Relaxed structures from a DFT study of trimethyl(pyrrolidino)silane adsorbed on bare monoclinic WO3(001)

They can include metastable forms and reference structures, such as a clean host or a free molecule. Learned potentials proposed many of the starting structures, and made any amorphous part.

A slab (C7H17NO96SiW32), relaxed in r2SCAN+rVV10 with the first 64 atoms held:
154
Lattice="10.4162 0 0 -0.0416 10.4161 0 0 0 40" pbc="T T F"
O 4.424 1.112 5
O 9.318 1.441 5.007
O 9.612 6.32 5
O 4.089 6.649 5.007
W 4.149 1.048 6.661
W 9.277 1.123 6.662
O 8.126 4.812 6.746
O 2.88 4.854 6.699
W 4.048 6.331 6.662
W 9.336 6.256 6.661
O 2.897 10.02 6.746
O 8.067 10.062 6.699
O 2.665 2.281 6.782
O 5.561 5.127 6.781
O 7.852 7.489 6.782
O 0.332 10.335 6.781
O 7.856 2.3 7.171
O 0.109 2.528 7.24
O 5.28 2.561 7.194
O 0.368 5.108 7.168
O 2.628 7.508 7.171
O 5.297 7.737 7.24
O 0.051 7.769 7.194
O 5.555 10.316 7.168
W 1.564 3.659 7.407
W 6.673 3.763 7.408
W 6.751 8.867 7.407
W 1.444 8.971 7.408
O 9.296 0.739 8.964
O 3.805 1.02 8.976
O 4.067 5.947 8.964
O 8.992 6.228 8.976
O 1.916 3.687 9.095
O 6.723 4.072 9.104
O 7.103 8.895 9.095
O 1.494 9.28 9.104
W 4.215 0.994 10.665
W 9.344 1.102 10.664
O 0.459 2.131 10.727
O 5.624 2.179 10.667
O 8.207 2.538 10.728
O 0.05 4.708 10.725
W 9.402 6.202 10.665
W 4.115 6.31 10.664
O 5.646 7.339 10.727
O 0.395 7.387 10.667
O 2.978 7.746 10.728
O 5.237 9.916 10.725
O 3.039 2.491 11.233
O 5.211 4.751 11.222
O 2.626 5.152 11.223
O 8.226 7.699 11.233
O -0.018 9.959 11.222
O 7.813 10.36 11.223
W 1.601 3.622 11.293
W 6.707 3.693 11.293
O 7.883 5.107 11.284
W 6.788 8.83 11.293
W 1.478 8.902 11.293
O 2.654 10.315 11.284
O 4.554 1.029 12.857
O 9.432 1.367 12.868
O 9.741 6.237 12.857
O 4.203 6.575 12.868
O 6.738 3.259 12.979
O 1.203 3.587 12.987
O 1.51 8.469 12.978
O 6.391 8.797 12.989
O 3.062 4.717 14.547
W 9.459 0.924 14.551
W 4.157 0.991 14.554
O 2.725 2.133 14.619
O 8.323 4.675 14.618
O 5.739 5.089 14.635
W 4.226 6.129 14.55
W 9.345 6.198 14.552
O 7.91 7.338 14.614
O 3.094 9.886 14.627
O 8.253 9.927 14.555
O 0.512 10.299 14.634
O 7.966 2.089 15.108
O 5.298 2.496 15.122
O 0.493 5.129 15.109
O 2.736 7.299 15.106
O 0.066 7.706 15.116
O 5.678 10.334 15.115
O 0.129 2.447 15.181
W 6.821 3.52 15.182
W 1.538 3.618 15.183
O 5.317 7.652 15.184
W 1.589 8.729 15.185
W 6.725 8.824 15.175
O 9.44 0.564 16.738
O 4.18 5.755 16.724
O 9.059 6.139 16.741
O 3.858 0.944 16.754
O 1.946 3.599 16.873
O 6.886 3.879 16.885
O 7.148 8.8 16.865
O 1.639 9.079 16.889
W 9.476 0.859 18.438
W 4.203 0.951 18.445
W 4.234 6.066 18.42
W 9.394 6.154 18.434
O 5.663 2.103 18.617
O 5.663 7.262 18.616
O 5.363 9.925 18.641
O 0.476 2.058 18.676
O 8.322 2.331 18.714
O 0.172 4.722 18.694
O 0.428 7.302 18.653
O 3.092 7.544 18.692
O 5.383 4.723 19.049
O 3.107 2.348 19.071
O 2.815 5.017 19.1
O 8.068 4.988 19.132
O 8.295 7.548 19.062
W 6.788 8.74 19.14
O 0.152 9.923 19.085
O 2.832 10.192 19.123
O 8 10.214 19.083
W 1.611 3.541 19.194
W 6.875 3.517 19.167
W 1.652 8.715 19.193
O 6.826 3.245 20.841
O 6.498 8.684 20.811
H 5.466 1.268 20.949
O 1.35 3.488 20.866
O 1.65 8.441 20.864
H 8.199 1.137 21.211
H 4.55 10.177 21.366
H 9.163 8.949 21.476
H 0.116 0.595 21.625
C 4.859 0.763 21.705
H 3.95 1.349 21.866
C 8.49 1.074 22.271
C 9.833 0.366 22.431
C 9.382 9.313 22.484
H 8.474 2.099 22.651
H 10.142 8.665 22.919
N 7.533 0.231 22.979
H 7.412 8.539 23.084
Si 5.859 0.682 23.29
C 8.097 9.359 23.306
H 10.302 0.668 23.373
H 6.258 3.118 23.388
H 5.084 8.819 23.927
C 5.873 2.369 24.082
H 4.856 2.663 24.353
H 8.325 9.319 24.382
C 5.114 9.794 24.417
H 4.088 10.056 24.685
H 6.483 2.386 24.988
H 5.685 9.695 25.343

The free adsorbate (C7H17NSi), relaxed in r2SCAN+rVV10:
26
C7H17NSi
Si 0.015 -1.261 0.155
C -1.191 -1.577 1.559
H -2.196 -1.232 1.304
H -1.259 -2.642 1.796
H -0.885 -1.058 2.471
C -0.594 -2.152 -1.37
H -1.592 -1.818 -1.661
H 0.074 -1.991 -2.219
H -0.652 -3.228 -1.189
C 1.701 -1.877 0.675
H 1.669 -2.94 0.925
H 2.436 -1.74 -0.121
H 2.064 -1.346 1.558
C 0.259 2.724 0.332
C -0.232 2.562 -1.104
C -0.778 1.137 -1.092
N 0.155 0.414 -0.226
C 0.882 1.358 0.635
H 0.963 3.545 0.466
H -0.594 2.899 0.993
H -0.98 3.3 -1.394
H 0.609 2.629 -1.8
H -1.808 1.139 -0.698
H -0.811 0.693 -2.09
H 1.953 1.357 0.394
H 0.791 1.107 1.699
